Relaxed structures: R-3m Sr3P2O8(0001) on P-4m2 InGaSb2(100) [zincblende (110)]

5 cells of Sr3P2O8(0001) on 4 of InGaSb2(100), with [10-10] along [010]; the film is strained by −4.3% and −4.7% in the plane and +3.1% along its normal. The learned potential PET-MAD placed the film on the substrate, for up to three pairs of terminations. DFT then relaxed up to 6 Å on each side of the interface, with the rest of the substrate held and the rest of the film rigid, and the same atoms of each slab alone.

The strained slab of R-3m Sr3P2O8(0001) alone (120 O, 30 P and 45 Sr atoms), relaxed in r2SCAN+rVV10:
195
Lattice="-8.8893 0 0 -4.4447 -12.7764 0 0 0 32" pbc="T T F"
Sr -6.709 -10.822 6.8
Sr -11.153 -8.267 6.8
Sr -6.709 -5.712 6.8
Sr -2.264 -3.156 6.8
Sr -6.709 -0.601 6.8
O -8.955 -12.058 7.185
O -4.511 -12.142 7.185
O -11.098 -10.823 7.195
O -8.955 -9.586 7.185
O -4.51 -9.503 7.185
O -6.654 -8.267 7.195
O -4.511 -7.031 7.185
O -8.955 -6.948 7.185
O -2.209 -5.712 7.195
O -8.955 -4.476 7.185
O -4.51 -4.392 7.185
O -6.654 -3.157 7.195
O -4.511 -1.92 7.185
O -8.955 -1.837 7.185
O -2.209 -0.601 7.195
P -9.667 -10.822 7.743
P -5.223 -8.267 7.743
P -9.667 -5.712 7.743
P -5.222 -3.156 7.743
P -0.778 -0.601 7.743
Sr -12.634 -10.822 9.206
O -6.707 -10.822 9.192
O -11.151 -8.266 9.192
Sr -8.19 -8.267 9.206
O -6.707 -5.711 9.192
Sr -3.745 -5.712 9.206
Sr -8.19 -3.156 9.206
O -2.262 -3.156 9.192
O -6.707 -0.601 9.192
Sr -3.745 -0.601 9.206
O -9.66 -10.822 9.283
O -5.215 -8.267 9.283
O -9.66 -5.712 9.283
O -5.215 -3.156 9.283
O -0.771 -0.601 9.283
P -6.705 -10.823 10.728
P -11.15 -8.267 10.728
P -6.705 -5.712 10.728
P -2.261 -3.157 10.728
P -6.705 -0.601 10.728
O -11.867 -12.136 11.265
O -7.423 -12.065 11.264
O -5.269 -10.823 11.262
O -7.423 -9.58 11.265
O -11.868 -9.51 11.264
O -9.713 -8.267 11.262
O -7.423 -6.954 11.264
O -2.978 -7.025 11.265
O -5.269 -5.712 11.262
O -7.423 -4.47 11.265
O -2.978 -4.399 11.264
O -9.713 -3.157 11.262
O -2.978 -1.915 11.265
O -7.423 -1.844 11.264
O -5.269 -0.601 11.262
Sr -9.666 -10.822 11.793
Sr -5.221 -8.266 11.793
Sr -9.666 -5.711 11.793
Sr -5.221 -3.156 11.793
Sr -0.776 -0.6 11.793
Sr -12.629 -10.825 13.424
Sr -8.185 -8.269 13.424
Sr -3.74 -5.714 13.424
Sr -8.185 -3.159 13.424
Sr -3.74 -0.603 13.424
O -10.424 -12.137 13.966
O -5.99 -12.062 13.962
O -8.135 -10.829 13.969
O -5.98 -9.582 13.966
O -10.434 -9.507 13.962
O -3.69 -8.274 13.969
O -10.424 -7.027 13.966
O -5.99 -6.952 13.962
O -8.135 -5.718 13.969
O -5.98 -4.472 13.966
O -1.545 -4.396 13.962
O -3.69 -3.163 13.969
O -1.535 -1.916 13.966
O -5.99 -1.841 13.962
O -8.135 -0.608 13.969
P -6.7 -10.821 14.514
P -11.145 -8.266 14.514
P -6.7 -5.711 14.514
P -2.256 -3.155 14.514
P -6.701 -0.6 14.514
O -12.633 -10.826 15.956
Sr -9.666 -10.822 16
O -6.697 -10.822 16.044
O -11.141 -8.267 16.044
O -8.188 -8.27 15.956
Sr -5.221 -8.267 16
Sr -9.666 -5.711 16
O -6.697 -5.711 16.044
O -3.743 -5.715 15.956
O -8.188 -3.16 15.956
Sr -5.221 -3.156 16
O -2.252 -3.156 16.044
O -6.697 -0.601 16.044
O -3.743 -0.605 15.956
Sr -0.776 -0.601 16
P -12.63 -10.825 17.486
P -8.185 -8.269 17.486
P -3.74 -5.714 17.486
P -8.185 -3.159 17.486
P -3.74 -0.603 17.486
O -8.899 -12.141 18.037
O -4.459 -12.065 18.034
O -11.195 -10.815 18.031
O -4.454 -9.585 18.037
O -8.904 -9.509 18.034
O -6.75 -8.259 18.031
O -8.899 -7.03 18.037
O -4.459 -6.954 18.034
O -2.306 -5.704 18.031
O -4.454 -4.475 18.037
O -8.904 -4.399 18.034
O -6.75 -3.149 18.031
O -8.899 -1.92 18.037
O -4.459 -1.843 18.034
O -2.306 -0.594 18.031
Sr -6.703 -10.822 18.577
Sr -11.147 -8.266 18.577
Sr -6.703 -5.711 18.577
Sr -2.258 -3.156 18.577
Sr -6.703 -0.6 18.577
Sr -9.666 -10.825 20.207
Sr -5.221 -8.269 20.207
Sr -9.666 -5.714 20.207
Sr -5.221 -3.159 20.207
Sr -0.777 -0.603 20.207
O -11.909 -12.065 20.726
O -7.465 -12.137 20.733
O -5.172 -10.823 20.733
O -11.909 -9.582 20.733
O -7.464 -9.509 20.726
O -9.617 -8.268 20.733
O -7.465 -7.027 20.733
O -3.019 -6.954 20.726
O -5.172 -5.713 20.733
O -3.02 -4.472 20.733
O -7.464 -4.399 20.726
O -9.617 -3.157 20.733
O -7.465 -1.916 20.733
O -3.019 -1.843 20.726
O -5.172 -0.602 20.733
P -12.626 -10.825 21.27
P -8.181 -8.27 21.27
P -3.736 -5.715 21.27
P -8.181 -3.159 21.27
P -3.736 -0.604 21.27
O -9.673 -10.832 22.707
O -5.228 -8.277 22.707
O -9.673 -5.721 22.707
O -5.228 -3.166 22.707
O -0.783 -0.611 22.707
O -12.624 -10.832 22.804
Sr -6.696 -10.819 22.792
Sr -11.14 -8.264 22.792
O -8.179 -8.276 22.804
Sr -6.696 -5.709 22.792
O -3.735 -5.721 22.804
O -8.179 -3.166 22.804
Sr -2.251 -3.153 22.792
Sr -6.696 -0.598 22.792
O -3.735 -0.611 22.804
P -9.664 -10.826 24.248
P -5.219 -8.27 24.248
P -9.664 -5.715 24.248
P -5.219 -3.16 24.248
P -0.774 -0.605 24.248
O -10.375 -12.059 24.811
O -5.93 -12.143 24.803
O -8.232 -10.824 24.794
O -10.374 -9.588 24.803
O -5.93 -9.504 24.811
O -3.787 -8.269 24.794
O -5.93 -7.033 24.803
O -10.375 -6.949 24.811
O -8.232 -5.713 24.794
O -10.374 -4.477 24.803
O -5.93 -4.394 24.811
O -3.787 -3.158 24.794
O -5.93 -1.922 24.803
O -1.486 -1.838 24.811
O -8.232 -0.603 24.794
Sr -12.622 -10.825 25.208
Sr -8.178 -8.269 25.208
Sr -3.733 -5.714 25.208
Sr -8.178 -3.159 25.208
Sr -3.733 -0.604 25.208

The interface (20 Ga, 20 In, 120 O, 30 P, 40 Sb and 45 Sr atoms), relaxed in r2SCAN+rVV10:
275
Lattice="-8.8893 0 0 -4.4447 -12.7764 0 0 0 56" pbc="T T F"
Sb -11.119 -8.316 6.913
Sb -6.674 -8.316 6.913
Sb -6.674 -1.928 6.913
Sb -2.229 -1.928 6.913
In -8.896 -6.838 7.663
In -4.452 -6.838 7.663
In -8.896 -0.45 7.663
In -4.452 -0.45 7.663
Ga -11.106 -9.53 9.295
Ga -6.662 -9.53 9.295
Ga -6.662 -3.142 9.295
Ga -2.217 -3.142 9.295
Sb -8.886 -11.024 9.355
Sb -4.441 -11.024 9.355
Sb -8.886 -4.636 9.355
Sb -4.441 -4.636 9.355
Sb -11.112 -8.096 11.572
Sb -6.667 -8.096 11.572
In -8.889 -6.388 11.572
In -4.445 -6.388 11.572
Sb -6.667 -1.708 11.572
Sb -2.222 -1.708 11.572
In -4.445 0 11.572
In 0 0 11.572
Sb -8.889 -11.069 13.795
Sb -4.445 -11.069 13.795
Ga -11.112 -9.582 13.795
Ga -6.667 -9.582 13.795
Sb -8.889 -4.681 13.795
Sb -4.445 -4.681 13.795
Ga -6.667 -3.194 13.795
Ga -2.222 -3.194 13.795
Sb -11.112 -8.096 16.017
Sb -6.667 -8.096 16.017
In -8.889 -6.388 16.017
In -4.445 -6.388 16.017
Sb -6.667 -1.708 16.017
Sb -2.222 -1.708 16.017
In -4.445 0 16.017
In 0 0 16.017
Sb -8.889 -11.069 18.239
Sb -4.445 -11.069 18.239
Ga -11.112 -9.582 18.239
Ga -6.667 -9.582 18.239
Sb -8.889 -4.681 18.239
Sb -4.445 -4.681 18.239
Ga -6.667 -3.194 18.239
Ga -2.222 -3.194 18.239
Sb -11.112 -8.096 20.462
Sb -6.667 -8.096 20.462
In -8.889 -6.388 20.462
In -4.445 -6.388 20.462
Sb -6.667 -1.708 20.462
Sb -2.222 -1.708 20.462
In -4.445 0 20.462
In 0 0 20.462
Sb -8.889 -11.098 22.737
Sb -4.446 -11.09 22.713
Ga -11.111 -9.595 22.659
Ga -6.67 -9.593 22.66
Sb -8.89 -4.693 22.722
Sb -4.446 -4.74 22.743
Ga -6.648 -3.218 22.651
Ga -2.244 -3.218 22.651
Sb -6.638 -1.682 24.843
Sb -2.255 -1.685 24.846
Sb -11.114 -8.078 24.868
Sb -6.67 -8.078 24.871
In -8.892 -6.36 25.009
In -8.893 -0.021 24.967
In -8.891 -12.687 25.096
In -4.447 -6.344 25.103
Ga -11.083 -10.051 26.628
Ga -6.697 -10.056 26.628
Ga -6.689 -3.634 26.617
Ga -2.193 -3.638 26.619
Sb -4.442 -11.263 27.331
Sb -8.883 -4.897 27.446
Sb -4.443 -4.756 27.474
Sb -8.892 -11.252 27.58
Sr -4.587 -11.188 30.727
Sr -9.031 -8.593 30.692
Sr -4.59 -6.085 30.699
Sr -9.029 -3.498 30.713
Sr -4.587 -0.948 30.668
O -2.392 -2.269 31.049
O -11.273 -12.492 31.085
O -6.845 -12.409 31.076
O -8.985 -11.162 31.103
O -11.273 -9.852 31.054
O -6.839 -9.934 31.053
O -4.533 -8.624 31.11
O -11.279 -7.381 31.076
O -6.84 -7.298 31.082
O -8.981 -6.058 31.134
O -6.835 -4.824 31.078
O -2.39 -4.743 31.063
O -4.537 -3.505 31.082
O -6.83 -2.186 31.06
O -8.976 -0.954 31.13
P -7.546 -11.165 31.631
P -3.094 -8.623 31.633
P -3.101 -3.505 31.617
P -7.533 -0.955 31.645
P -7.54 -6.058 31.651
Sr -10.523 -11.164 33.103
O -4.564 -11.177 33.109
O -9.01 -8.612 33.09
Sr -6.078 -8.622 33.104
Sr -10.534 -6.054 33.105
O -4.555 -6.062 33.1
O -9.017 -3.506 33.1
Sr -6.067 -3.503 33.1
Sr -1.644 -0.958 33.103
O -4.558 -0.944 33.084
O -7.514 -11.151 33.172
O -3.063 -8.635 33.175
O -7.498 -6.056 33.191
O -3.079 -3.496 33.16
O -7.494 -0.968 33.185
P -4.577 -11.174 34.642
P -9.022 -8.614 34.625
P -4.576 -6.061 34.633
P -9.022 -3.506 34.634
P -4.577 -0.948 34.62
O -9.741 -12.482 35.155
O -5.299 -12.417 35.17
O -12.032 -11.173 35.182
O -9.742 -9.857 35.158
O -5.298 -9.93 35.171
O -7.588 -8.615 35.169
O -9.742 -7.372 35.159
O -5.296 -7.305 35.163
O -3.143 -6.061 35.179
O -5.296 -4.818 35.164
O -9.743 -4.748 35.166
O -7.587 -3.506 35.171
O -0.853 -2.263 35.166
O -5.295 -2.192 35.153
O -3.144 -0.949 35.167
Sr -7.539 -11.171 35.693
Sr -3.094 -8.615 35.693
Sr -7.539 -6.06 35.693
Sr -3.094 -3.505 35.693
Sr -7.539 -0.949 35.693
Sr -10.502 -11.174 37.323
Sr -6.058 -8.618 37.323
Sr -10.503 -6.063 37.323
Sr -6.058 -3.508 37.323
Sr -1.613 -0.952 37.323
O -8.298 -12.486 37.865
O -12.752 -12.411 37.862
O -6.008 -11.178 37.868
O -8.308 -9.856 37.862
O -3.853 -9.931 37.865
O -10.453 -8.623 37.868
O -8.298 -7.376 37.865
O -3.863 -7.301 37.862
O -6.008 -6.067 37.868
O -3.853 -4.821 37.865
O -8.308 -4.745 37.862
O -1.564 -3.512 37.868
O -8.298 -2.265 37.865
O -3.863 -2.19 37.862
O -6.008 -0.957 37.868
P -4.574 -11.17 38.413
P -9.018 -8.615 38.413
P -4.574 -6.06 38.413
P -9.018 -3.505 38.413
P -4.574 -0.949 38.413
O -10.506 -11.175 39.855
Sr -7.539 -11.171 39.899
O -4.57 -11.171 39.943
O -9.015 -8.616 39.943
O -6.061 -8.619 39.855
Sr -3.094 -8.616 39.899
O -10.506 -6.064 39.855
Sr -7.539 -6.06 39.899
O -4.57 -6.06 39.943
O -9.015 -3.505 39.943
O -6.061 -3.509 39.855
Sr -3.094 -3.505 39.899
O -1.617 -0.953 39.855
Sr -7.539 -0.95 39.899
O -4.57 -0.95 39.943
P -10.503 -11.173 41.385
P -6.058 -8.618 41.385
P -10.503 -6.063 41.385
P -6.058 -3.508 41.385
P -1.614 -0.952 41.385
O -6.772 -12.49 41.936
O -11.222 -12.413 41.933
O -9.068 -11.164 41.93
O -11.217 -9.934 41.936
O -6.777 -9.858 41.933
O -4.624 -8.608 41.93
O -6.772 -7.379 41.936
O -11.222 -7.303 41.933
O -9.068 -6.053 41.93
O -2.327 -4.824 41.936
O -6.777 -4.748 41.933
O -4.624 -3.498 41.93
O -6.772 -2.269 41.936
O -2.332 -2.192 41.933
O -9.068 -0.943 41.93
Sr -4.576 -11.171 42.476
Sr -9.021 -8.615 42.476
Sr -4.576 -6.06 42.476
Sr -9.02 -3.505 42.476
Sr -4.576 -0.949 42.476
Sr -7.539 -11.174 44.106
Sr -3.095 -8.618 44.106
Sr -7.539 -6.063 44.106
Sr -3.095 -3.508 44.106
Sr -7.539 -0.952 44.106
O -5.338 -12.486 44.632
O -9.782 -12.414 44.625
O -11.934 -11.172 44.632
O -9.782 -9.931 44.632
O -5.337 -9.858 44.625
O -7.49 -8.617 44.632
O -5.338 -7.376 44.632
O -9.782 -7.303 44.625
O -3.045 -6.062 44.632
O -9.782 -4.821 44.632
O -5.337 -4.748 44.625
O -7.49 -3.506 44.632
O -5.338 -2.265 44.632
O -0.893 -2.192 44.625
O -3.045 -0.951 44.632
P -10.499 -11.174 45.169
P -6.054 -8.619 45.169
P -10.499 -6.064 45.169
P -6.054 -3.508 45.169
P -1.61 -0.953 45.169
O -7.546 -11.181 46.606
O -3.101 -8.626 46.606
O -7.546 -6.07 46.606
O -3.101 -3.515 46.606
O -7.546 -0.96 46.606
O -10.497 -11.181 46.703
Sr -4.569 -11.168 46.691
Sr -9.014 -8.613 46.691
O -6.052 -8.625 46.703
O -10.497 -6.07 46.703
Sr -4.569 -6.058 46.691
Sr -9.014 -3.502 46.691
O -6.052 -3.515 46.703
O -1.608 -0.96 46.703
Sr -4.569 -0.947 46.691
P -7.537 -11.175 48.148
P -3.092 -8.619 48.148
P -7.537 -6.064 48.148
P -3.092 -3.509 48.148
P -7.537 -0.953 48.148
O -12.692 -12.492 48.702
O -8.248 -12.408 48.711
O -6.105 -11.173 48.693
O -8.248 -9.937 48.702
O -3.804 -9.853 48.711
O -10.55 -8.618 48.693
O -3.803 -7.382 48.702
O -8.248 -7.298 48.711
O -6.105 -6.062 48.693
O -8.248 -4.826 48.702
O -3.804 -4.742 48.711
O -1.66 -3.507 48.693
O -3.803 -2.271 48.702
O -8.248 -2.187 48.711
O -6.105 -0.952 48.693
Sr -10.496 -11.174 49.107
Sr -6.051 -8.618 49.107
Sr -10.496 -6.063 49.107
Sr -6.051 -3.508 49.107
Sr -1.606 -0.953 49.107
